Relaxed structures: I-42m Ag2BaGeS4(100) on P-3m1 La2O2S(0001)

1 cell of Ag2BaGeS4(100) on 4 of La2O2S(0001), with [010] along [1-100]; the film is strained by +2.8% and +1.1% in the plane and −2.0% along its normal. The learned potential PET-MAD placed the film on the substrate, for up to three pairs of terminations. DFT then relaxed up to 6 Å on each side of the interface, with the rest of the substrate held and the rest of the film rigid, and the same atoms of each slab alone.

The interface (14 Ag, 7 Ba, 7 Ge, 24 La, 24 O and 40 S atoms), relaxed in r2SCAN+rVV10:
116
Lattice="0 7.0017 0 -8.0848 0 0 0 0 57.6" pbc="T T F"
O -4.048 2.33 7.141
O -0.005 2.33 7.141
O -6.069 5.831 7.141
O -2.026 5.831 7.141
La -6.07 1.164 7.709
La -2.027 1.164 7.709
La -4.048 4.665 7.709
La -0.006 4.665 7.709
S -4.047 0.001 9.677
S -0.005 0.001 9.677
S -6.069 3.501 9.677
S -2.026 3.501 9.677
La -4.049 2.331 11.634
La -0.007 2.331 11.634
La -6.071 5.832 11.634
La -2.028 5.832 11.634
O -6.064 1.167 12.266
O -2.021 1.167 12.266
O -4.042 4.668 12.266
O 0 4.668 12.266
O -4.042 2.334 14.046
O 0 2.334 14.046
O -6.064 5.835 14.046
O -2.021 5.835 14.046
La -6.064 1.167 14.681
La -2.021 1.167 14.681
La -4.042 4.668 14.681
La 0 4.668 14.681
S -4.042 0 16.622
S 0 0 16.622
S -6.064 3.501 16.622
S -2.021 3.501 16.622
La -4.042 2.334 18.563
La 0 2.334 18.563
La -6.064 5.835 18.563
La -2.021 5.835 18.563
O -6.064 1.167 19.198
O -2.021 1.167 19.198
O -4.042 4.668 19.198
O 0 4.668 19.198
O -4.042 2.334 20.978
O 0 2.334 20.978
O -6.064 5.835 20.978
O -2.021 5.835 20.978
La -6.069 1.168 21.613
La -2.018 1.171 21.612
La -8.083 4.664 21.613
La -4.043 4.665 21.62
S -1.97 3.473 23.516
S -4.092 0.057 23.554
S -6.11 3.476 23.585
S -8.042 6.99 23.574
La -2.051 5.863 25.374
La -0.022 2.339 25.526
La -4.031 2.347 25.551
La -6.021 5.757 25.568
O -3.958 4.604 25.705
O -1.959 1.311 26.067
O -6.177 1.009 26.214
O -0.215 4.718 26.335
S -5.788 3.631 27.968
S -3.315 6.453 27.999
Ag -5.875 1.072 28.495
Ba -0.43 4.957 29.007
Ge -4.528 4.987 29.181
Ag -3.031 1.503 29.278
S -5.875 6.344 30.334
S -3.149 3.685 30.359
S -7.295 2.779 31.144
S -1.704 0.137 31.188
Ge -0.457 1.488 32.431
Ba -4.548 1.468 32.493
Ag -6.971 4.92 32.478
Ag -2.1 5.003 32.52
S -7.301 0.156 33.725
S -1.743 2.771 33.726
S -5.77 3.632 34.522
S -3.276 6.294 34.522
Ag -6.586 1.463 35.805
Ag -2.451 1.468 35.804
Ge -4.524 4.963 35.789
Ba -0.482 4.964 35.785
S -3.259 3.657 37.063
S -5.785 6.271 37.064
S -1.727 0.131 37.86
S -7.318 2.793 37.86
Ba -4.524 1.463 39.123
Ge -0.481 1.462 39.127
Ag -6.493 4.969 39.141
Ag -2.544 4.963 39.142
S -7.301 0.156 40.4
S -1.743 2.771 40.402
S -5.77 3.632 41.197
S -3.276 6.294 41.197
Ag -6.586 1.463 42.48
Ag -2.451 1.468 42.479
Ge -4.524 4.963 42.465
Ba -0.482 4.964 42.46
S -3.259 3.657 43.738
S -5.785 6.271 43.739
S -1.727 0.131 44.535
S -7.318 2.793 44.535
Ba -4.524 1.465 45.733
Ge -0.481 1.462 45.808
Ag -6.521 4.932 45.866
Ag -2.526 5.005 45.864
S -1.744 2.797 47.049
S -7.304 0.131 47.053
S -5.762 3.564 48.001
S -3.29 6.361 48.002
Ba -0.488 4.956 49.045
Ag -5.942 1.282 49.076
Ag -3.099 1.645 49.072
Ge -4.529 4.964 49.309
S -3.13 3.708 50.465
S -5.929 6.22 50.465

The strained slab of I-42m Ag2BaGeS4(100) alone (14 Ag, 7 Ba, 7 Ge and 28 S atoms), relaxed in r2SCAN+rVV10:
56
Lattice="0 7.0017 0 -8.0848 0 0 0 0 35.84" pbc="T T F"
S -5.913 3.687 6.584
S -3.119 6.205 6.585
Ge -4.516 4.944 7.741
Ag -3.104 1.271 7.966
Ag -5.945 1.622 7.975
Ba -0.476 4.946 7.991
S -3.275 3.548 9.045
S -5.756 6.342 9.047
S -1.73 0.099 9.997
S -7.303 2.788 9.997
Ge -0.472 1.442 11.236
Ag -2.469 4.903 11.206
Ag -6.553 4.989 11.204
Ba -4.515 1.444 11.302
S -7.292 0.136 12.516
S -1.734 2.751 12.517
S -5.761 3.613 13.313
S -3.267 6.274 13.313
Ag -6.577 1.443 14.595
Ag -2.442 1.448 14.595
Ge -4.515 4.944 14.581
Ba -0.473 4.944 14.576
S -3.25 3.637 15.854
S -5.776 6.252 15.855
S -1.718 0.112 16.651
S -7.309 2.773 16.65
Ba -4.515 1.443 17.914
Ge -0.472 1.443 17.918
Ag -6.484 4.949 17.932
Ag -2.535 4.944 17.933
S -7.292 0.136 19.191
S -1.734 2.751 19.192
S -5.761 3.613 19.988
S -3.267 6.274 19.988
Ag -6.577 1.443 21.271
Ag -2.442 1.448 21.27
Ge -4.515 4.944 21.256
Ba -0.473 4.944 21.251
S -3.25 3.637 22.529
S -5.776 6.252 22.53
S -1.718 0.112 23.326
S -7.309 2.773 23.326
Ba -4.515 1.445 24.524
Ge -0.472 1.443 24.599
Ag -6.512 4.912 24.657
Ag -2.517 4.986 24.655
S -7.295 0.111 25.844
S -1.735 2.777 25.84
S -5.753 3.544 26.791
S -3.281 6.341 26.793
Ba -0.479 4.937 27.836
Ag -5.934 1.262 27.866
Ag -3.09 1.625 27.863
Ge -4.52 4.945 28.1
S -3.121 3.688 29.256
S -5.92 6.2 29.256
